V7Rh6 (R-3m)

This crystal was built from Ta7Rh6 (R-3m; itself a constructed crystal) by replacing Ta by Hf, then replacing Hf by V.

The geometry is from r2SCAN (VASP, 500 eV cutoff) under symmetry constraints. Values from PBEsol (Quantum ESPRESSO) and the machine-learned potential SevenNet-0 follow a separate relaxation.

Computing times, on virtual CPUs of a shared Intel Xeon server
Method | k-points | One run
r2SCAN (VASP) | 7×7×7 | not given
r2SCAN (GPAW) | 7×7×7 | 41 min on 8 CPUs
PBEsol (Quantum ESPRESSO) | 7×7×7 | not given
SevenNet-0 | n/a | under 1 s on 1 CPU
PBEsol+DMFT (w2dynamics) | 8×8×8 | not given
One run is the wall time to compute the 13-atom cell from scratch, at fixed geometry with those k-points, plus any analysis of its bands, orbitals and charges, which differs between methods. DMFT's k-points and times are for primitive cells, which can have fewer atoms, and one run covers its bands and all the iterations of its loop.

r2SCAN tends to overstate a metal's moments. The density of states is a broadened average over interpolated bands, and can be 20% or more from the value at the Fermi level itself. The spins were started parallel, and another order may lie lower.

The crystal is trigonal (R-3m). Its primitive cell in POSCAR format:
V7Rh6
1.0
2.5478 4.4129 0
-2.5478 4.4129 0
0 -2.9419 8.1986
Rh V
6 7
Direct
0.9094 0.4178 0.2366
0.0906 0.5822 0.7634
0.9094 0.9094 0.2366
0.0906 0.0906 0.7634
0.4178 0.9094 0.2366
0.5822 0.0906 0.7634
0 0 0
0.165 0.165 0.495
0.835 0.835 0.505
0.3545 0.3545 0.0634
0.6455 0.6455 0.9366
0.4566 0.4566 0.3699
0.5434 0.5434 0.6301

Property | Method and value
Formation energy (eV/atom) | PBEsol gives −0.182, SevenNet-0 gives −0.208
Spin moment per atom (μB) | PBEsol gives 0.06
Volume per atom (Å³) | PBEsol gives 13.79, SevenNet-0 gives 14.57
Bulk modulus (GPa) | SevenNet-0 gives 228
Density of states within 0.4 eV of E_F (states/eV per atom) | PBEsol gives 1.10

Dynamical mean-field theory (PBEsol+DMFT in w2dynamics; U = 4.5 eV and J = 0.67 eV on Rh d; U = 4.9 eV and J = 0.64 eV on V d) describes the paramagnet at 600 K. Such results depend on U and J. The paramagnet is a Fermi liquid. It has a mass enhancement of 1.6 and unscreened d moments of up to 1.0 μB.

At 0 K, SevenNet-0 finds no imaginary vibration in a supercell of 52 atoms.